Relaxed structures: Pm-3m SrTiO3(100) on I41/a BaMoO4(001)

2 cells of SrTiO3(100) on 1 of BaMoO4(001), with [01-1] along [100]; the film is strained by +1.3% and +1.3% in the plane and −0.5% along its normal. The learned potential PET-MAD placed the film on the substrate, for up to three pairs of terminations. DFT then relaxed up to 6 Å on each side of the interface, with the rest of the substrate held and the rest of the film rigid, and the same atoms of each slab alone.

The slab of I41/a BaMoO4(001) alone (6 Ba, 6 Mo and 24 O atoms), relaxed in r2SCAN+rVV10:
36
Lattice="5.5882 0 0 0 5.5882 0 0 0 30.72" pbc="T T F"
O 4.354 2.029 6.545
O 1.219 3.564 6.544
Mo 5.584 2.792 7.536
Ba 2.793 5.587 7.481
O 0.779 1.482 8.474
O 4.805 4.098 8.483
O 3.495 1.492 9.646
O 2.093 4.094 9.646
Ba 5.588 0.001 10.625
Mo 2.795 2.794 10.628
O 1.496 2.102 11.619
O 4.093 3.486 11.619
O 4.093 0.692 12.79
O 1.496 4.896 12.79
Mo 2.794 0 13.783
Ba 0 2.794 13.783
O 2.102 1.299 14.775
O 3.486 4.29 14.775
O 4.896 1.299 15.946
O 0.692 4.29 15.946
Mo 0 0 16.939
Ba 2.794 2.794 16.939
O 1.299 0.692 17.931
O 4.29 4.896 17.931
O 4.29 2.102 19.103
O 1.299 3.486 19.103
Ba 2.794 0.001 20.096
Mo 0.001 2.793 20.093
O 0.702 1.493 21.078
O 4.888 4.094 21.076
O 3.578 1.485 22.242
O 2.015 4.103 22.24
Mo 2.795 2.793 23.183
Ba 0.001 5.586 23.245
O 1.567 2.026 24.173
O 4.021 3.559 24.176

The strained slab of Pm-3m SrTiO3(100) alone (30 O, 10 Sr and 10 Ti atoms), relaxed in r2SCAN+rVV10:
50
Lattice="5.5882 0 0 0 5.5882 0 0 0 30.72" pbc="T T F"
O 2.389 0.386 6.659
O 5.182 0.422 6.659
Ti 0.809 1.8 6.738
O 2.394 3.212 6.663
O 5.188 3.182 6.664
Ti 3.603 4.597 6.738
Sr 3.654 1.804 8.451
Sr 0.86 4.593 8.451
O 0.965 1.796 8.567
O 3.759 4.599 8.567
O 2.405 0.448 10.513
O 5.199 0.359 10.513
Ti 0.825 1.798 10.522
O 5.102 3.143 10.508
O 2.307 3.252 10.508
Ti 3.62 4.601 10.522
O 0.92 1.801 12.439
Sr 3.714 1.801 12.439
Sr 0.92 4.595 12.439
O 3.714 4.595 12.439
O 2.317 0.404 14.38
O 5.111 0.404 14.38
Ti 0.92 1.801 14.38
O 2.317 3.198 14.38
O 5.111 3.198 14.38
Ti 3.714 4.595 14.38
O 0.92 1.801 16.321
Sr 3.714 1.801 16.321
Sr 0.92 4.595 16.321
O 3.714 4.595 16.321
O 2.317 0.404 18.262
O 5.111 0.404 18.262
Ti 0.92 1.801 18.262
O 2.317 3.198 18.262
O 5.111 3.198 18.262
Ti 3.714 4.595 18.262
Sr 3.723 1.805 20.135
Sr 0.929 4.599 20.135
O 0.916 1.798 20.182
O 3.71 4.592 20.182
O 2.319 0.405 22.136
O 5.11 0.401 22.136
O 2.316 3.195 22.136
O 5.113 3.199 22.136
Ti 0.941 1.809 22.184
Ti 3.735 4.603 22.184
Sr 3.734 1.81 23.836
Sr 0.94 4.604 23.836
O 0.911 1.796 24.067
O 3.705 4.59 24.067

The interface (6 Ba, 6 Mo, 54 O, 10 Sr and 10 Ti atoms), relaxed in r2SCAN+rVV10:
86
Lattice="5.5882 0 0 0 5.5882 0 0 0 50.4" pbc="T T F"
O 4.354 2.029 6.685
O 1.219 3.564 6.684
Ba 2.793 5.587 7.62
Mo 5.584 2.792 7.676
O 0.779 1.482 8.614
O 4.805 4.098 8.623
O 3.495 1.492 9.785
O 2.093 4.094 9.786
Ba 5.588 0.001 10.765
Mo 2.795 2.794 10.768
O 1.496 2.102 11.758
O 4.093 3.486 11.758
O 4.093 0.692 12.93
O 1.496 4.896 12.93
Mo 2.794 0 13.922
Ba 0 2.794 13.922
O 2.102 1.299 14.915
O 3.486 4.29 14.915
O 4.896 1.299 16.086
O 0.692 4.29 16.086
Mo 0 0 17.079
Ba 2.794 2.794 17.079
O 1.299 0.692 18.071
O 4.29 4.896 18.071
O 4.29 2.102 19.243
O 1.299 3.486 19.243
Ba 2.843 0.003 20.228
Mo 0.022 2.75 20.24
O 0.631 1.36 21.169
O 4.845 3.969 21.278
O 1.971 3.796 21.985
O 3.415 1.329 22.751
Mo 2.57 2.795 23.303
Ba 0.061 5.4 23.464
O 1.054 2.356 24.12
O 3.546 3.953 24.225
O 0.341 5.124 26.168
O 3.206 1.981 26.289
Sr 0.301 2.221 26.483
Sr 3.119 5.029 26.483
Ti 3.117 2.209 28.129
O 1.742 3.578 28.107
O 4.53 3.598 28.14
O 1.728 0.785 28.247
Ti 0.322 5.038 28.157
O 4.554 0.773 28.276
O 3.143 2.212 30.131
O 0.368 4.918 30.12
Sr 0.345 2.203 30.176
Sr 3.137 4.98 30.176
O 1.751 0.782 32.053
O 4.545 0.782 32.053
Ti 3.148 2.179 32.053
O 1.751 3.576 32.053
O 4.545 3.576 32.053
Ti 0.354 4.973 32.053
Sr 0.354 2.179 33.994
O 3.148 2.179 33.994
O 0.354 4.973 33.994
Sr 3.148 4.973 33.994
O 1.751 0.782 35.935
O 4.545 0.782 35.935
Ti 3.148 2.179 35.935
O 1.751 3.576 35.935
O 4.545 3.576 35.935
Ti 0.354 4.973 35.935
Sr 0.354 2.179 37.876
O 3.148 2.179 37.876
O 0.354 4.973 37.876
Sr 3.148 4.973 37.876
O 1.794 0.781 39.803
O 4.587 0.772 39.802
Ti 3.055 2.186 39.787
O 1.793 3.566 39.802
O 4.588 3.575 39.803
Ti 0.261 4.98 39.787
O 3.191 2.174 41.741
O 0.397 4.968 41.741
Sr 0.289 2.186 41.849
Sr 3.083 4.98 41.849
Ti 3.037 2.181 43.57
Ti 0.242 4.975 43.57
O 1.824 0.797 43.657
O 4.617 0.764 43.653
O 1.823 3.558 43.653
O 4.618 3.591 43.657

The strained slab of Pm-3m SrTiO3(100) alone (30 O, 10 Sr and 10 Ti atoms), relaxed in r2SCAN+rVV10:
50
Lattice="5.5882 0 0 0 5.5882 0 0 0 30.72" pbc="T T F"
O 3.186 2.151 6.652
O 0.391 4.948 6.652
Sr 0.379 2.177 6.885
Sr 3.173 4.97 6.885
Ti 3.174 2.176 8.539
Ti 0.38 4.971 8.539
O 1.781 0.765 8.587
O 4.58 0.762 8.588
O 1.786 3.557 8.585
O 4.576 3.558 8.586
O 3.182 2.159 10.534
O 0.388 4.95 10.533
Sr 0.385 2.166 10.587
Sr 3.179 4.958 10.587
O 1.784 0.763 12.46
O 4.578 0.763 12.46
Ti 3.181 2.16 12.46
O 1.784 3.557 12.46
O 4.578 3.557 12.46
Ti 0.387 4.954 12.46
Sr 0.387 2.16 14.401
O 3.181 2.16 14.401
O 0.387 4.954 14.401
Sr 3.181 4.954 14.401
O 1.784 0.763 16.342
O 4.578 0.763 16.342
Ti 3.181 2.16 16.342
O 1.784 3.557 16.342
O 4.578 3.557 16.342
Ti 0.387 4.954 16.342
Sr 0.387 2.16 18.283
O 3.181 2.16 18.283
O 0.387 4.954 18.283
Sr 3.181 4.954 18.283
O 1.827 0.762 20.209
O 4.62 0.754 20.209
Ti 3.087 2.167 20.194
O 1.826 3.548 20.209
O 4.621 3.556 20.209
Ti 0.293 4.961 20.194
O 3.224 2.155 22.148
O 0.429 4.95 22.148
Sr 0.322 2.167 22.256
Sr 3.116 4.961 22.256
Ti 3.069 2.163 23.977
Ti 0.275 4.957 23.977
O 4.649 0.746 24.06
O 1.856 0.778 24.064
O 1.855 3.54 24.06
O 4.651 3.572 24.064
